Relaxed structures from a DFT study of a free-standing 4.02 nm thick (110) film of IrAl (Pm-3m); 19 atomic layers

They can include metastable forms, forms that only their symmetry keeps from distorting, and reference structures, such as a clean host or a free molecule. Many lattices were held, and may come from another functional.

A film (19 Al and 19 Ir atoms), relaxed in PBEsol:
38
Lattice="2.994 0 0 0 4.2341 0 0 0 53.1" pbc="T T F"
Al 1.497 2.117 7.356
Ir 0 0 7.607
Al 1.497 0 9.585
Ir 0 2.117 9.678
Al 1.497 2.117 11.717
Ir 0 0 11.763
Al 1.497 0 13.84
Ir 0 2.117 13.869
Ir 0 0 15.975
Al 1.497 2.117 15.96
Al 1.497 0 18.078
Ir 0 2.117 18.084
Ir 0 0 20.198
Al 1.497 2.117 20.196
Al 1.497 0 22.313
Ir 0 2.117 22.315
Ir 0 0 24.432
Al 1.497 2.117 24.432
Al 1.497 0 26.55
Ir 0 2.117 26.55
Ir 0 0 28.668
Al 1.497 2.117 28.668
Al 1.497 0 30.787
Ir 0 2.117 30.785
Ir 0 0 32.902
Al 1.497 2.117 32.904
Al 1.497 0 35.022
Ir 0 2.117 35.016
Ir 0 0 37.125
Al 1.497 2.117 37.14
Ir 0 2.117 39.231
Al 1.497 0 39.26
Ir 0 0 41.337
Al 1.497 2.117 41.383
Ir 0 2.117 43.422
Al 1.497 0 43.515
Ir 0 0 45.493
Al 1.497 2.117 45.744

A film (19 Al and 19 Ir atoms), relaxed in r2SCAN:
38
Lattice="2.994 0 0 0 4.2341 0 0 0 53.1" pbc="T T F"
Al 1.497 2.117 7.37
Ir 0 0 7.594
Al 1.497 0 9.575
Ir 0 2.117 9.678
Al 1.497 2.117 11.717
Ir 0 0 11.761
Al 1.497 0 13.84
Ir 0 2.117 13.87
Ir 0 0 15.976
Al 1.497 2.117 15.962
Al 1.497 0 18.081
Ir 0 2.117 18.086
Ir 0 0 20.2
Al 1.497 2.117 20.198
Al 1.497 0 22.315
Ir 0 2.117 22.316
Ir 0 0 24.432
Al 1.497 2.117 24.432
Al 1.497 0 26.55
Ir 0 2.117 26.55
Ir 0 0 28.668
Al 1.497 2.117 28.668
Al 1.497 0 30.785
Ir 0 2.117 30.784
Ir 0 0 32.9
Al 1.497 2.117 32.902
Al 1.497 0 35.019
Ir 0 2.117 35.014
Ir 0 0 37.124
Al 1.497 2.117 37.138
Ir 0 2.117 39.23
Al 1.497 0 39.26
Ir 0 0 41.339
Al 1.497 2.117 41.383
Ir 0 2.117 43.422
Al 1.497 0 43.525
Ir 0 0 45.506
Al 1.497 2.117 45.73
